Relaxed structures from a DFT study of Cu on Si's site in Si (Fd-3m)

They can include metastable forms and reference structures, such as a clean host or a free molecule. Learned potentials proposed many of the starting structures, and made any amorphous part.

A periodic cell (CuSi255, charge -1, net moment 2 μB), relaxed in HSE06:
256
Lattice="-10.8781 10.8781 10.8781 10.8781 -10.8781 10.8781 10.8781 10.8781 -10.8781" pbc="T T T"
Si 9.524 9.521 -9.521
Si 10.884 8.163 -8.159
Si 8.164 10.878 -8.158
Si 9.525 6.807 -6.797
Si 6.803 9.521 -6.796
Si 6.804 14.947 -6.796
Si 5.44 5.448 -5.437
Si 10.877 5.442 -5.435
Si 8.165 8.164 -5.433
Si 5.445 10.879 -5.433
Si 5.441 16.302 -5.437
Si 4.075 4.098 -4.074
Si 6.8 6.804 -4.077
Si 12.237 6.8 -4.071
Si 4.081 9.521 -4.074
Si 9.526 9.519 -4.068
Si 6.809 12.234 -4.068
Si 4.081 14.947 -4.074
Si 8.159 5.441 -2.719
Si 13.598 5.425 -2.727
Si 2.72 5.453 -2.712
Si 5.444 8.164 -2.713
Si 10.887 8.166 -2.702
Si 2.719 10.878 -2.714
Si 8.176 10.882 -2.702
Si 5.443 13.593 -2.713
Si 2.718 16.303 -2.712
Si 6.795 4.077 -1.365
Si 12.235 4.069 -1.365
Si 17.679 4.073 -1.362
Si 4.08 6.807 -1.353
Si 9.522 6.797 -1.356
Si 14.953 6.779 -1.365
Si 1.356 9.521 -1.353
Si 6.809 9.519 -1.352
Si 4.082 12.235 -1.353
Si 1.358 14.949 -1.353
Si 2.721 2.721 -0.006
Si 8.152 2.715 -0.004
Si 13.598 2.714 -0.003
Si 5.442 5.442 0
Si 10.876 5.425 -0.002
Si 16.319 5.429 -0.002
Si 13.607 8.132 0.005
Si 2.719 8.163 0.006
Si 8.176 8.166 0.01
Si -0.008 10.878 0.006
Si 5.446 10.878 0.006
Si 2.719 13.593 0.006
Si 2.717 19.036 -0.006
Si 9.513 -1.357 1.357
Si 14.96 -1.357 1.357
Si 1.364 1.359 1.356
Si 6.792 1.357 1.357
Si 12.234 1.357 1.357
Si 17.682 1.357 1.357
Si -1.353 4.07 1.359
Si 4.079 4.08 1.358
Si 9.512 4.07 1.357
Si 14.957 4.071 1.36
Si 1.357 6.798 1.36
Si 6.807 6.8 1.36
Si 12.233 6.78 1.354
Si 4.083 9.519 1.364
Si 9.549 9.521 1.369
Si 1.356 12.237 1.364
Si 6.809 12.238 1.363
Si 4.081 14.958 1.36
Si 1.359 17.676 1.358
Si 5.432 -2.715 2.72
Si 10.874 -2.714 2.719
Si 16.32 -2.714 2.72
Si 2.719 0 2.72
Si 8.152 0 2.72
Si 13.597 0 2.72
Si 0.006 2.714 2.72
Si 5.432 2.715 2.719
Si 10.874 2.714 2.72
Si 16.32 2.714 2.719
Si -2.712 5.424 2.719
Si 2.719 5.439 2.72
Si 8.151 5.425 2.72
Si 13.597 5.43 2.72
Si 10.883 8.133 2.729
Si -0.007 8.157 2.718
Si 5.445 8.157 2.721
Si 2.719 10.878 2.719
Si 8.176 10.878 2.72
Si -0.007 13.599 2.721
Si 5.445 13.599 2.718
Si -2.713 16.331 2.72
Si 2.719 16.317 2.72
Si 4.079 -4.08 4.082
Si 9.512 -4.069 4.082
Si 14.957 -4.072 4.08
Si 1.363 -1.359 4.083
Si 6.792 -1.357 4.083
Si 12.234 -1.357 4.082
Si -1.354 1.356 4.083
Si 4.075 1.359 4.083
Si 9.513 1.357 4.082
Si 14.96 1.357 4.082
Si 1.359 4.08 4.082
Si 6.792 4.071 4.081
Si 12.237 4.071 4.08
Si -1.368 6.8 4.08
Si 4.081 6.798 4.08
Si 9.513 6.78 4.075
Si 14.963 6.779 4.085
Si 1.356 9.519 4.075
Si 6.81 9.519 4.076
Si -1.371 12.237 4.076
Si 4.082 12.237 4.075
Si -4.075 14.976 4.075
Si 1.357 14.958 4.08
Si 10.875 -5.424 5.442
Si 2.721 -2.721 5.445
Si 8.152 -2.715 5.443
Si 13.598 -2.714 5.442
Si 0.005 0 5.447
Si 5.433 0 5.447
Si 10.871 -0.001 5.446
Si -2.714 2.715 5.443
Si 2.718 2.721 5.445
Si 8.152 2.714 5.445
Si 13.596 2.714 5.442
Si -0.004 5.442 5.44
Si 5.439 5.436 5.443
Si 10.876 5.429 5.441
Si 13.589 8.131 5.435
Si -2.737 8.166 5.43
Si 2.719 8.163 5.433
Si 8.169 8.156 5.434
Si -0.008 10.878 5.433
Si 5.446 10.878 5.433
Si -2.731 13.6 5.434
Si 2.719 13.593 5.433
Si 9.521 -6.797 6.795
Si 6.795 -4.078 6.804
Si 12.235 -4.069 6.804
Si 4.075 -1.359 6.81
Si 9.507 -1.356 6.81
Si 1.363 1.359 6.81
Si 6.791 1.359 6.81
Si 12.235 1.357 6.804
Si -1.357 4.077 6.804
Si 4.079 4.078 6.807
Si 9.516 4.074 6.801
Si -4.083 6.797 6.795
Si 1.358 6.808 6.792
Si 6.804 6.801 6.796
Si 12.242 6.779 6.805
Si -1.371 9.519 6.791
Si 4.082 9.521 6.792
Si 9.547 9.525 6.77
Si -4.109 12.231 6.77
Si 1.356 12.235 6.792
Si 6.809 12.237 6.791
Si 4.08 14.949 6.792
Si -1.366 14.955 6.796
Si -5.449 8.166 8.142
Si 10.882 8.156 8.148
Si -2.738 10.882 8.141
Si 8.176 10.874 8.141
Si -5.444 13.6 8.148
Si 8.159 -5.441 8.158
Si 5.434 -2.722 8.17
Si 10.874 -2.715 8.165
Si 2.719 0 8.177
Si 8.141 -0.004 8.176
Si 0.004 2.722 8.169
Si 5.429 2.712 8.176
Si 10.872 2.714 8.165
Si -2.721 5.441 8.158
Si 8.157 5.437 8.16
Si 2.718 5.453 8.151
Si -0.006 8.164 8.152
Si 5.443 8.163 8.153
Si 2.719 10.878 8.153
Si -0.005 13.593 8.153
Si 5.444 13.592 8.152
Si 12.237 -6.8 9.511
Si 9.513 -4.078 9.521
Si 6.769 -1.354 9.547
Si -1.331 1.354 9.547
Si 4.069 1.357 9.55
Si 9.507 1.359 9.526
Si -4.075 4.077 9.521
Si 1.363 4.099 9.512
Si 6.795 4.081 9.522
Si -6.799 6.8 9.511
Si -1.363 6.805 9.516
Si 4.081 6.809 9.513
Si 9.521 6.801 9.513
Si -4.087 9.519 9.508
Si 1.357 9.521 9.513
Si 6.809 9.522 9.507
Si -6.803 12.238 9.507
Si -1.371 12.235 9.507
Si 4.081 12.235 9.513
Si 1.369 -1.357 9.55
Si 8.165 -8.164 10.873
Si 10.877 -5.442 10.875
Si 8.147 -2.722 10.883
Si 0.059 0.031 10.938
Si 5.379 -0.03 10.938
Si -2.709 2.722 10.883
Si 2.709 2.747 10.882
Si 8.141 2.712 10.888
Si -5.439 5.442 10.875
Si -0.002 5.449 10.876
Si 10.874 5.436 10.878
Si 5.441 5.454 10.876
Si -2.726 8.164 10.873
Si 2.718 8.164 10.875
Si 8.164 8.163 10.874
Si -10.873 10.878 10.871
Si -5.445 10.878 10.871
Si -0.007 10.879 10.872
Si 5.445 10.877 10.872
Si 6.805 -4.1 12.242
Si 9.507 -1.36 12.242
Si 6.768 1.357 12.247
Si -1.367 4.1 12.242
Si 4.084 4.098 12.232
Si 9.51 4.078 12.238
Si -4.087 6.808 12.237
Si 1.359 6.807 12.238
Si 6.804 6.809 12.235
Si -6.804 9.519 12.234
Si 4.012 -1.411 12.307
Si 1.427 1.412 12.307
Si 5.436 -2.748 13.588
Cu 2.718 -0.001 13.596
Si 8.14 0 13.598
Si 0.002 2.748 13.588
Si 5.433 2.745 13.606
Si 2.719 5.448 13.598
Si -2.728 5.454 13.597
Si 1.428 -1.409 14.891
Si 6.768 -1.358 14.948
Si -1.33 1.358 14.948
Si 4.01 1.408 14.89
Si -4.072 4.078 14.958
Si 1.353 4.099 14.963
Si 0.059 -0.029 16.258
Si 5.379 0.028 16.258
Si -2.703 2.712 16.308
Si 2.727 2.746 16.313
Si -5.436 5.436 16.318
Si 4.07 -1.358 17.647
Si 1.368 1.358 17.647
Si 2.719 0 19.019
Si 0.009 2.712 19.02
Si 1.363 -1.359 20.386
Si -1.353 1.359 20.386

A periodic cell (CuSi255, charge -1), relaxed in HSE06:
256
Lattice="-10.8781 10.8781 10.8781 10.8781 -10.8781 10.8781 10.8781 10.8781 -10.8781" pbc="T T T"
Si 12.232 9.518 -6.801
Si 9.506 12.243 -6.801
Si 8.15 8.15 -5.444
Si 10.869 10.88 -5.444
Si 9.522 4.08 -4.076
Si 14.954 4.09 -4.07
Si 6.792 6.784 -4.085
Si 12.236 6.799 -4.085
Si 9.508 9.515 -4.089
Si 6.775 12.243 -4.103
Si 8.124 10.876 -2.753
Si 5.445 2.715 -2.711
Si 10.886 2.732 -2.706
Si 16.311 2.728 -2.711
Si 8.16 5.439 -2.717
Si 13.601 5.461 -2.709
Si 5.433 8.15 -2.727
Si 10.875 8.158 -2.731
Si 5.43 13.61 -2.733
Si 4.081 1.357 -1.353
Si 1.358 4.078 -1.353
Si 6.801 4.08 -1.355
Si 4.076 6.787 -1.368
Si 9.517 6.806 -1.36
Si 6.788 9.515 -1.369
Si 12.227 9.519 -1.374
Si 4.076 12.243 -1.371
Si 9.471 12.238 -1.406
Si 6.793 14.958 -1.362
Si 9.541 1.364 -1.336
Si 14.952 1.367 -1.35
Si 20.386 1.362 -1.35
Si 12.24 4.105 -1.347
Si 10.806 10.869 -0.071
Si 5.447 0.002 0.006
Si 10.893 -0.001 0.016
Si 16.301 0.001 0.016
Si 21.747 -0.003 0.006
Si 2.718 2.716 0.004
Si 8.172 2.732 0.008
Si 13.598 2.737 0.008
Si 0.001 5.441 0.002
Si 5.436 5.437 0.002
Si 10.895 5.483 0.018
Si 2.72 8.154 -0.007
Si 8.147 8.158 -0.002
Si 5.433 10.88 -0.008
Si 2.718 13.602 -0.007
Si 8.15 13.593 -0.007
Si 0.001 16.319 0.002
Si 5.437 16.315 0.002
Si 4.084 -1.36 1.362
Si 14.949 -1.369 1.367
Si 1.353 1.359 1.362
Si 6.809 1.365 1.363
Si 12.245 1.369 1.367
Si 17.667 1.367 1.365
Si 4.078 4.077 1.362
Si 9.53 4.105 1.363
Si 14.952 4.107 1.364
Si 1.361 6.801 1.361
Si 6.792 6.799 1.359
Si 12.252 6.874 1.375
Si -1.354 9.521 1.357
Si 4.076 9.518 1.354
Si 9.504 9.519 1.351
Si 1.361 12.237 1.354
Si 6.792 12.235 1.357
Si -1.354 14.956 1.359
Si 4.077 14.955 1.361
Si 1.36 17.679 1.362
Si 2.719 0 2.72
Si 8.168 0 2.72
Si 13.597 0 2.72
Si 19.026 0 2.72
Si -0.008 2.724 2.719
Si 5.446 2.724 2.721
Si 10.885 2.737 2.721
Si 16.309 2.737 2.719
Si 2.719 5.439 2.72
Si 8.168 5.461 2.724
Si 13.597 5.482 2.72
Si 0.003 8.162 2.721
Si 5.435 8.162 2.719
Si -2.713 10.878 2.72
Si 2.719 10.878 2.72
Si 8.15 10.878 2.72
Si 0.003 13.594 2.719
Si 5.435 13.594 2.721
Si 2.719 16.317 2.72
Si -0.008 19.032 2.721
Si 10.906 8.246 2.751
Si 4.078 -4.078 4.078
Si 6.809 -1.365 4.077
Si 12.245 -1.369 4.072
Si 17.667 -1.368 4.075
Si 4.084 1.359 4.077
Si 9.527 1.367 4.075
Si 14.949 1.369 4.072
Si 1.36 4.077 4.078
Si 6.807 4.09 4.077
Si 12.242 4.107 4.075
Si -1.355 6.799 4.081
Si 4.077 6.801 4.079
Si 9.533 6.838 4.073
Si -4.066 9.52 4.089
Si 1.361 9.518 4.085
Si 6.792 9.521 4.083
Si -1.354 12.235 4.083
Si 4.076 12.237 4.086
Si 9.504 12.236 4.089
Si 1.361 14.955 4.079
Si 6.792 14.956 4.081
Si -1.369 17.665 4.077
Si 5.436 -5.437 5.438
Si 2.718 -2.717 5.436
Si 8.172 -2.732 5.431
Si 13.598 -2.737 5.432
Si 5.447 -0.003 5.434
Si 10.893 0.001 5.424
Si 16.301 -0.002 5.424
Si -2.734 2.732 5.431
Si 2.72 2.716 5.436
Si 8.166 2.728 5.434
Si 13.596 2.737 5.432
Si 0.001 5.437 5.438
Si 5.437 5.441 5.437
Si 10.881 5.467 5.436
Si -2.709 8.158 5.442
Si 2.718 8.154 5.447
Si 8.15 8.163 5.447
Si 0.005 10.88 5.448
Si 5.433 10.876 5.448
Si -2.712 13.593 5.446
Si 2.72 13.602 5.447
Si 8.147 13.597 5.442
Si 0.001 16.315 5.437
Si -5.369 10.869 5.51
Si 10.807 10.886 5.51
Si 6.801 -4.08 6.794
Si 12.24 -4.105 6.786
Si 4.082 -1.357 6.793
Si 9.541 -1.365 6.776
Si 14.952 -1.368 6.79
Si 1.356 1.357 6.793
Si 6.808 1.362 6.789
Si 12.242 1.367 6.79
Si -1.363 4.08 6.794
Si 4.08 4.078 6.793
Si 9.524 4.093 6.793
Si 14.954 4.105 6.786
Si -4.079 6.806 6.8
Si 1.362 6.787 6.808
Si 6.793 6.798 6.802
Si 12.244 6.838 6.784
Si -6.79 9.519 6.813
Si -1.351 9.515 6.809
Si 4.076 9.513 6.81
Si 9.471 9.517 6.846
Si -4.033 12.238 6.846
Si 1.362 12.243 6.81
Si 6.788 12.241 6.809
Si 13.601 -5.462 8.149
Si 10.886 -2.732 8.145
Si 8.192 0.002 8.125
Si 13.597 0 8.149
Si 5.441 2.719 8.147
Si 13.593 5.461 8.149
Si 10.875 -8.159 8.17
Si 8.16 -5.439 8.157
Si 5.445 -2.715 8.151
Si 2.719 0 8.151
Si -0.008 2.715 8.151
Si 10.883 2.728 8.151
Si -2.722 5.439 8.157
Si 2.715 5.417 8.169
Si 8.156 5.439 8.161
Si 0.005 8.15 8.167
Si 5.43 8.146 8.173
Si -5.438 8.158 8.17
Si 10.87 8.162 8.167
Si -8.159 10.878 8.167
Si -2.687 10.876 8.193
Si 2.719 10.878 8.169
Si 8.124 10.88 8.193
Si 6.792 -6.785 9.525
Si 9.522 -4.08 9.516
Si 4.072 -4.039 9.534
Si 6.845 -1.361 9.472
Si 12.24 -1.365 9.507
Si 4.088 1.358 9.504
Si 9.528 1.362 9.509
Si 1.366 4.039 9.534
Si 6.799 4.071 9.518
Si 12.24 4.09 9.51
Si -6.798 6.799 9.525
Si -1.354 6.784 9.525
Si 4.076 6.773 9.531
Si 9.515 6.798 9.524
Si -9.522 9.521 9.525
Si -4.07 9.515 9.528
Si 1.364 9.511 9.528
Si 6.775 9.513 9.542
Si 5.509 0.009 10.807
Si 8.15 -8.15 10.884
Si 5.435 -5.411 10.882
Si 8.166 -2.715 10.872
Si 2.749 -2.632 10.907
Si 10.883 -0.003 10.87
Si 2.688 2.632 10.907
Si 8.169 2.719 10.876
Si 0.003 5.41 10.882
Si 5.421 5.394 10.896
Si -2.712 8.15 10.884
Si 2.718 8.141 10.886
Si 8.144 8.146 10.887
Si -8.159 8.162 10.882
Si 9.509 -6.788 12.241
Si 6.782 -4.039 12.245
Si 4.11 -1.179 12.206
Si 1.328 1.179 12.206
Si 6.812 1.358 12.229
Si -1.345 4.039 12.245
Si -4.071 6.787 12.241
Si 1.363 6.77 12.243
Si 6.785 6.773 12.241
Si -1.351 9.51 12.243
Si 9.506 9.513 12.241
Si 4.064 4.004 12.253
Si 8.147 -5.417 13.594
Si 5.409 -2.631 13.568
Cu 2.719 0 13.598
Si 0.029 2.631 13.567
Si 5.41 2.632 13.629
Si -2.71 5.416 13.594
Si 2.719 5.395 13.598
Si 8.148 5.417 13.602
Si 0.007 8.141 13.597
Si 5.431 8.141 13.599
Si -5.432 8.154 13.597
Si 4.064 -4.004 14.943
Si 1.374 4.003 14.943
Si 6.785 -6.773 14.955
Si 1.327 -1.181 14.989
Si 4.111 1.18 14.989
Si 6.783 4.039 14.951
Si -1.348 6.773 14.955
Si 4.074 6.77 14.954
Si 5.42 -5.395 16.3
Si 2.688 -2.632 16.289
Si 2.75 2.631 16.289
Si 0.017 5.394 16.3
Si 5.435 5.41 16.314
Si 1.349 1.358 17.691
Si 4.072 4.039 17.662
Si -1.361 4.071 17.678

A periodic cell (CuSi255, charge -2, net moment 1 μB), relaxed in HSE06:
256
Lattice="-10.8781 10.8781 10.8781 10.8781 -10.8781 10.8781 10.8781 10.8781 -10.8781" pbc="T T T"
Si 10.877 8.159 -8.158
Si 9.513 12.24 -6.799
Si 10.88 5.44 -5.438
Si 8.156 8.155 -5.44
Si 9.52 4.079 -4.079
Si 14.955 4.082 -4.078
Si 6.795 6.79 -4.084
Si 12.237 6.8 -4.079
Si 9.514 9.516 -4.081
Si 6.783 12.239 -4.096
Si 5.444 2.718 -2.72
Si 10.883 2.728 -2.711
Si 16.316 2.723 -2.717
Si 2.725 5.43 -2.722
Si 8.162 5.441 -2.717
Si 13.604 5.447 -2.717
Si 5.438 8.155 -2.722
Si 10.884 8.165 -2.717
Si 8.137 10.88 -2.741
Si 5.434 13.606 -2.729
Si 14.955 1.365 -1.355
Si 20.393 1.361 -1.359
Si 1.359 4.077 -1.361
Si 6.799 4.079 -1.359
Si 12.239 4.096 -1.352
Si 4.077 6.796 -1.361
Si 9.52 6.805 -1.358
Si 6.797 9.516 -1.364
Si 4.079 12.24 -1.366
Si 9.492 12.231 -1.386
Si 1.362 14.959 -1.361
Si 9.534 1.361 -1.344
Si 5.443 0.002 -0.001
Si 10.889 -0.001 0.011
Si 16.306 0 0.011
Si 2.72 2.717 -0.002
Si 8.168 2.728 0.005
Si 13.599 2.732 0.004
Si 0.002 5.438 -0.001
Si 5.44 5.44 0.001
Si 10.894 5.472 0.016
Si 2.72 8.159 -0.001
Si 8.161 8.165 0.005
Si 5.439 10.88 -0.004
Si 10.849 10.897 -0.028
Si 2.719 13.597 -0.001
Si -0.001 16.316 0.001
Si 4.081 -1.358 1.359
Si 14.952 -1.367 1.365
Si 1.358 1.358 1.359
Si 6.804 1.362 1.36
Si 12.243 1.366 1.365
Si 17.672 1.365 1.362
Si -1.36 4.081 1.362
Si 4.079 4.077 1.359
Si 9.526 4.096 1.36
Si 14.954 4.1 1.363
Si 1.359 6.8 1.36
Si 6.799 6.8 1.358
Si 12.248 6.857 1.37
Si 4.08 9.52 1.358
Si 9.529 9.521 1.357
Si 1.359 12.236 1.358
Si 6.802 12.235 1.359
Si -1.36 14.956 1.358
Si 4.08 14.956 1.36
Si 1.36 17.678 1.359
Si 5.44 -2.719 2.719
Si 2.719 0 2.719
Si 8.164 0 2.719
Si 13.598 0 2.719
Si 19.031 0 2.719
Si -0.001 2.718 2.719
Si 5.44 2.718 2.72
Si 10.883 2.732 2.721
Si 16.313 2.732 2.718
Si 2.72 5.439 2.719
Si 8.16 5.446 2.725
Si 13.598 5.473 2.719
Si -0.001 8.161 2.719
Si 5.44 8.161 2.72
Si 2.72 10.878 2.719
Si 8.165 10.878 2.719
Si -0.001 13.595 2.72
Si 5.44 13.595 2.719
Si -2.721 16.309 2.725
Si 2.72 16.317 2.719
Si 10.903 8.214 2.761
Si 4.079 -4.078 4.08
Si 1.358 -1.358 4.08
Si 6.804 -1.363 4.079
Si 12.243 -1.367 4.074
Si 17.672 -1.365 4.076
Si 4.081 1.358 4.08
Si 9.524 1.365 4.076
Si 14.952 1.366 4.074
Si 1.36 4.077 4.08
Si 6.8 4.081 4.077
Si 12.241 4.1 4.076
Si -1.36 6.8 4.08
Si 4.08 6.8 4.079
Si 9.525 6.818 4.068
Si 1.359 9.52 4.081
Si 6.802 9.52 4.079
Si -1.363 12.235 4.08
Si 4.08 12.236 4.081
Si 1.359 14.956 4.079
Si -1.361 17.674 4.077
Si 2.72 -2.717 5.441
Si 8.168 -2.728 5.434
Si 13.599 -2.732 5.434
Si -0.004 0.002 5.439
Si 5.443 -0.003 5.439
Si 10.889 0 5.428
Si 16.306 -0.001 5.428
Si -2.729 2.728 5.434
Si 2.719 2.716 5.441
Si 8.161 2.723 5.438
Si 13.596 2.732 5.434
Si -0.001 5.439 5.437
Si 5.437 5.438 5.44
Si 10.878 5.458 5.438
Si -2.721 8.164 5.434
Si 2.719 8.159 5.44
Si 8.159 8.159 5.444
Si 0 10.88 5.443
Si 5.439 10.875 5.443
Si -2.72 13.597 5.443
Si 2.72 13.597 5.44
Si 8.161 13.591 5.433
Si -5.439 16.298 5.438
Si -5.41 10.896 5.467
Si 10.849 10.858 5.467
Si 6.799 -4.079 6.798
Si 12.239 -4.097 6.79
Si 4.08 -1.358 6.802
Si 9.534 -1.362 6.783
Si 14.955 -1.365 6.793
Si 1.359 1.357 6.802
Si 6.803 1.361 6.797
Si 12.241 1.365 6.793
Si -1.36 4.079 6.797
Si 4.08 4.078 6.799
Si 9.522 4.088 6.795
Si 14.957 4.096 6.791
Si -4.081 6.805 6.797
Si 1.362 6.796 6.799
Si 6.797 6.799 6.799
Si 12.249 6.817 6.792
Si -1.358 9.516 6.803
Si 4.079 9.515 6.804
Si 9.492 9.524 6.825
Si -4.053 12.231 6.825
Si 1.36 12.24 6.804
Si 6.797 12.24 6.803
Si 10.883 -2.729 8.149
Si 8.18 -0.003 8.137
Si 8.162 -5.442 8.155
Si 5.444 -2.719 8.159
Si 2.72 0 8.166
Si 13.598 0 8.153
Si -0.005 2.719 8.159
Si 5.434 2.713 8.161
Si 10.879 2.723 8.156
Si -2.723 5.441 8.155
Si 2.714 5.431 8.16
Si 8.155 5.437 8.162
Si 13.592 5.446 8.157
Si 5.434 8.15 8.168
Si -5.445 8.165 8.156
Si 0.001 8.155 8.161
Si 10.873 8.159 8.158
Si -2.698 10.88 8.18
Si 2.72 10.878 8.164
Si 8.137 10.875 8.18
Si 6.795 -6.79 9.522
Si 4.068 -4.06 9.526
Si 9.52 -4.079 9.518
Si 1.357 -1.357 9.529
Si 6.825 -1.354 9.492
Si 12.238 -1.363 9.512
Si 4.082 1.357 9.529
Si 9.52 1.361 9.514
Si -4.081 4.079 9.518
Si 1.371 4.06 9.525
Si 6.797 4.073 9.52
Si -6.798 6.8 9.518
Si -1.356 6.79 9.522
Si 4.078 6.781 9.526
Si 9.518 6.799 9.519
Si -4.076 9.516 9.52
Si 1.363 9.513 9.524
Si 6.783 9.516 9.534
Si -6.798 12.235 9.515
Si 5.468 -0.019 10.849
Si 8.156 -8.155 10.879
Si 5.439 -5.42 10.878
Si 2.761 -2.663 10.904
Si 8.159 -2.719 10.873
Si 10.878 -0.003 10.874
Si -2.72 2.719 10.873
Si 2.678 2.664 10.902
Si 8.157 2.713 10.883
Si -5.441 5.44 10.877
Si 0 5.42 10.878
Si 5.423 5.406 10.894
Si 2.718 8.146 10.883
Si 8.149 8.15 10.883
Si -8.159 8.161 10.876
Si -2.717 8.155 10.879
Si 10.874 10.875 10.877
Si 6.792 -4.061 12.249
Si 9.516 -1.358 12.237
Si 4.071 -1.235 12.249
Si 1.369 1.237 12.247
Si 6.789 1.357 12.234
Si 4.069 4.021 12.248
Si -1.353 4.06 12.249
Si -4.079 6.797 12.24
Si 1.363 6.777 12.241
Si 6.791 6.781 12.238
Si -1.355 9.513 12.24
Si 9.513 9.515 12.238
Si 8.157 -5.432 13.592
Si 5.415 -2.664 13.557
Cu 2.717 0 13.598
Si 8.152 0 13.597
Si 0.024 2.664 13.556
Si 5.415 2.663 13.638
Si -2.718 5.431 13.592
Si 2.719 5.405 13.597
Si 0.004 8.146 13.596
Si 5.434 8.146 13.599
Si 4.069 -4.021 14.947
Si 1.369 -1.237 14.949
Si 4.07 1.234 14.946
Si 1.37 4.021 14.946
Si 6.792 4.06 14.946
Si 6.791 -6.782 14.957
Si 6.79 -1.358 14.96
Si -1.35 1.357 14.96
Si -4.079 4.078 14.958
Si -1.352 6.781 14.957
Si 4.076 6.777 14.954
Si 5.423 -5.407 16.301
Si 2.678 -2.665 16.293
Si 2.76 2.662 16.291
Si -5.438 5.438 16.315
Si 0.016 5.406 16.301
Si 4.082 -1.357 17.666
Si 1.357 1.356 17.666
Si -1.358 4.073 17.675
Si 4.068 4.059 17.669
Si 2.719 0 19.029
Si 0.005 2.713 19.034
Si 1.359 -1.358 20.393
